Relaxed crystal structures

BaBiO3 (C2/m), relaxed in HSE06:
{"group": "C2/m", "cell": {"a": 10.604, "b": 6.137, "c": 6.182, "beta": 125.26}, "sites": [["Ba", "4i", 0.2487, 0, 0.7414], ["Bi", "2a", 0, 0, 0], ["Bi", "2d", 0, 0.5, 0.5], ["O", "4i", 0.2623, 0, 0.1894], ["O", "8j", 0.0402, 0.2592, 0.3033]]}

BaSr2BiI3 (P4/mmm), relaxed in HSE06:
{"group": "P4/mmm", "cell": {"a": 6.824, "c": 6.927}, "sites": [["Bi", "1a", 0, 0, 0], ["Ba", "1b", 0, 0, 0.5], ["Sr", "2f", 0, 0.5, 0], ["I", "1c", 0.5, 0.5, 0], ["I", "2e", 0, 0.5, 0.5]]}

BaSr2BiBr3 (P4/mmm), relaxed in HSE06:
{"group": "P4/mmm", "cell": {"a": 6.551, "c": 6.766}, "sites": [["Bi", "1a", 0, 0, 0], ["Ba", "1b", 0, 0, 0.5], ["Sr", "2f", 0, 0.5, 0], ["Br", "1c", 0.5, 0.5, 0], ["Br", "2e", 0, 0.5, 0.5]]}

BaSr2BiIBr2 (P4/mmm), relaxed in HSE06:
{"group": "P4/mmm", "cell": {"a": 6.681, "c": 6.733}, "sites": [["Bi", "1a", 0, 0, 0], ["Ba", "1b", 0, 0, 0.5], ["Sr", "2f", 0, 0.5, 0], ["I", "1c", 0.5, 0.5, 0], ["Br", "2e", 0, 0.5, 0.5]]}

BaSr2BiI2Br (P4/mmm), relaxed in r2SCAN:
{"group": "P4/mmm", "cell": {"a": 6.716, "c": 6.938}, "sites": [["Bi", "1a", 0, 0, 0], ["Ba", "1b", 0, 0, 0.5], ["Sr", "2f", 0, 0.5, 0], ["Br", "1c", 0.5, 0.5, 0], ["I", "2e", 0, 0.5, 0.5]]}

BaSr2BiI3 (P3121), relaxed in HSE06:
{"group": "P3_121", "cell": {"a": 9.679, "c": 11.859}, "sites": [["Bi", "3a", 0.3425, 0, "1/3"], ["Ba", "3b", 0.8312, 0, "5/6"], ["Sr", "6c", 0.667, 0.1673, 0.5026], ["I", "3a", 0.8236, 0, "1/3"], ["I", "6c", 0.3341, 0.5057, 0.3275]]}

Ba3Sr9Bi4I6Br6 (P4/mmm), relaxed in HSE06:
{"group": "P4/mmm", "cell": {"a": 6.696, "c": 26.868}, "sites": [["Sr", "1a", 0, 0, 0], ["I", "2f", 0, 0.5, 0], ["Bi", "2g", 0, 0, 0.1226], ["Sr", "4i", 0, 0.5, 0.1284], ["I", "2h", 0.5, 0.5, 0.1339], ["Ba", "2g", 0, 0, 0.2489], ["Br", "4i", 0, 0.5, 0.2511], ["Bi", "2g", 0, 0, 0.3745], ["Sr", "4i", 0, 0.5, 0.3752], ["I", "2h", 0.5, 0.5, 0.3764], ["Ba", "1b", 0, 0, 0.5], ["Br", "2e", 0, 0.5, 0.5]]}

Ba3Sr9Bi4I4Br8 (P4/mmm), relaxed in HSE06:
{"group": "P4/mmm", "cell": {"a": 13.343, "c": 6.677}, "sites": [["Bi", "1a", 0, 0, 0], ["Bi", "2f", 0, 0.5, 0], ["Bi", "1c", 0.5, 0.5, 0], ["Sr", "1b", 0, 0, 0.5], ["Ba", "2e", 0, 0.5, 0.5], ["Ba", "1d", 0.5, 0.5, 0.5], ["Sr", "4l", 0.2486, 0, 0], ["Sr", "4n", 0.25, 0.5, 0], ["I", "4j", 0.2503, 0.2503, 0], ["Br", "4m", 0.2434, 0, 0.5], ["Br", "4o", 0.2496, 0.5, 0.5]]}

Ba3Sr9Bi4I4Br8 (C2/m), relaxed in HSE06:
{"group": "C2/m", "cell": {"a": 16.39, "b": 9.384, "c": 16.36, "beta": 110.1}, "sites": [["Ba", "2a", 0, 0, 0], ["Ba", "4e", 0.25, 0.25, 0], ["Sr", "4i", 0.7428, 0, 0.2454], ["Sr", "8j", 0.007, 0.2495, 0.2511], ["Sr", "2d", 0, 0.5, 0.5], ["Sr", "4f", 0.25, 0.25, 0.5], ["Bi", "4i", 0.8784, 0, 0.1331], ["Bi", "4i", 0.6262, 0, 0.3767], ["Br", "4i", 0.3838, 0, 0.1278], ["Br", "8j", 0.1246, 0.2546, 0.1281], ["Br", "4i", 0.1286, 0, 0.3741], ["I", "8j", 0.8743, 0.2496, 0.3727]]}

Ba3Sr9Bi4I4Br8 (C2), relaxed in HSE06:
{"group": "C2", "cell": {"a": 13.627, "b": 18.938, "c": 11.67, "beta": 126.52}, "sites": [["Bi", "2a", 0, 0, 0], ["Bi", "2a", 0, 0.7462, 0], ["Bi", "4c", 0.8725, 0.1216, 0.2437], ["Ba", "4c", 0.1317, 0.8729, 0.2577], ["Ba", "2b", 0, -0.0051, 0.5], ["Sr", "2b", 0, 0.2408, 0.5], ["Sr", "4c", 0.2438, -0.0023, 1.0035], ["Sr", "4c", 0.1169, 0.1227, 0.2497], ["Sr", "4c", 0.2438, 0.748, 0.0036], ["Sr", "4c", 0.6334, 0.1235, 0.2485], ["I", "2a", 0, 0.2515, 0], ["I", "2a", 0, 0.4936, 0], ["I", "4c", 0.3805, 0.1239, 0.2587], ["Br", "4c", 0.8718, 0.8753, 0.2257], ["Br", "4c", 0.3664, 0.8654, 0.2439], ["Br", "4c", 0.7586, 0.0094, 0.5028], ["Br", "4c", 0.2341, 0.2377, 0.5037]]}

Ba3Sr9Bi4I6Br6 (C2), relaxed in HSE06:
{"group": "C2", "cell": {"a": 13.627, "b": 19.118, "c": 11.738, "beta": 126.51}, "sites": [["Bi", "2a", 0, 0, 0], ["Bi", "2a", 0, 0.7479, 0], ["Bi", "4c", 0.8718, 0.1225, 0.243], ["Ba", "4c", 0.1299, 0.8737, 0.2578], ["Ba", "2b", 0, -0.0033, 0.5], ["Sr", "2b", 0, 0.2371, 0.5], ["Sr", "4c", 0.2417, 0.0003, 0.9989], ["Sr", "4c", 0.1172, 0.1222, 0.2499], ["Sr", "4c", 0.2427, 0.747, 0], ["Sr", "4c", 0.6326, 0.1248, 0.2476], ["I", "2a", 0, 0.2493, 0], ["I", "2a", 0, 0.4968, 0], ["I", "4c", 0.3797, 0.1247, 0.2572], ["Br", "4c", 0.8717, 0.8769, 0.2261], ["I", "4c", 0.3878, 0.8719, 0.2555], ["Br", "4c", 0.7598, 0.0107, 0.5033], ["Br", "4c", 0.2361, 0.2364, 0.5061]]}

Ba3Sr9Bi4Br12 (C2), relaxed in HSE06:
{"group": "C2", "cell": {"a": 13.125, "b": 18.937, "c": 11.501, "beta": 125.5}, "sites": [["Bi", "2a", 0, 0, 0], ["Bi", "2a", 0, 0.7491, 0], ["Bi", "4c", 0.8739, 0.1232, 0.2463], ["Ba", "4c", 0.1316, 0.8743, 0.258], ["Ba", "2b", 0, -0.0033, 0.5], ["Sr", "2b", 0, 0.2424, 0.5], ["Sr", "4c", 0.2519, 0.0004, 1.0027], ["Sr", "4c", 0.1245, 0.1238, 0.2474], ["Sr", "4c", 0.2526, 0.7483, 0.004], ["Sr", "4c", 0.624, 0.1255, 0.2464], ["Br", "2a", 0, 0.2389, 0], ["Br", "2a", 0, 0.5094, 0], ["Br", "4c", 0.3665, 0.1251, 0.2311], ["Br", "4c", 0.8609, 0.8765, 0.225], ["Br", "4c", 0.3756, 0.8668, 0.2439], ["Br", "4c", 0.748, 0.0114, 0.5016], ["Br", "4c", 0.2434, 0.239, 0.5027]]}

Ba3Sr9Bi4Br12 (Pmmm), relaxed in r2SCAN:
{"group": "Pmmm", "cell": {"a": 9.228, "b": 18.456, "c": 6.685}, "sites": [["Bi", "1a", 0, 0, 0], ["Bi", "2o", 0.5, 0.2489, 0], ["Bi", "1e", 0, 0.5, 0], ["Sr", "1c", 0, 0, 0.5], ["Ba", "2p", 0.5, 0.2459, 0.5], ["Ba", "1g", 0, 0.5, 0.5], ["Sr", "4y", 0.2485, 0.1241, 0], ["Sr", "4y", 0.2504, 0.3746, 0], ["Br", "4z", 0.2425, 0.1206, 0.5], ["Br", "4z", 0.2511, 0.3736, 0.5], ["Br", "1b", 0.5, 0, 0], ["Br", "2m", 0, 0.25, 0], ["Br", "1f", 0.5, 0.5, 0]]}

Ba3Sr9Bi4Br12 (Pmmm), relaxed in HSE06:
{"group": "Pmmm", "cell": {"a": 9.24, "b": 18.479, "c": 6.701}, "sites": [["Bi", "1a", 0, 0, 0], ["Bi", "2o", 0.5, 0.249, 0], ["Bi", "1e", 0, 0.5, 0], ["Sr", "1c", 0, 0, 0.5], ["Ba", "2p", 0.5, 0.2462, 0.5], ["Ba", "1g", 0, 0.5, 0.5], ["Sr", "4y", 0.2485, 0.124, 0], ["Sr", "4y", 0.2503, 0.3746, 0], ["Br", "4z", 0.2429, 0.1207, 0.5], ["Br", "4z", 0.2509, 0.3736, 0.5], ["Br", "1b", 0.5, 0, 0], ["Br", "2m", 0, 0.25, 0], ["Br", "1f", 0.5, 0.5, 0]]}

Ba3Sr9Bi4Br12 (R-3m), relaxed in HSE06:
{"group": "R-3m", "cell": {"a": 9.303, "c": 45.623}, "sites": [["Ba", "9e", 0.5, 0, 0], ["Sr", "9d", 0.5, 0, 0.5], ["Sr", "18h", 0.5001, 0.4999, 0.2479], ["Bi", "6c", 0, 0, 0.3783], ["Bi", "6c", 0, 0, 0.1261], ["Br", "18h", 0.5032, 0.4968, 0.3775], ["Br", "18h", 0.5003, 0.4997, 0.126]]}
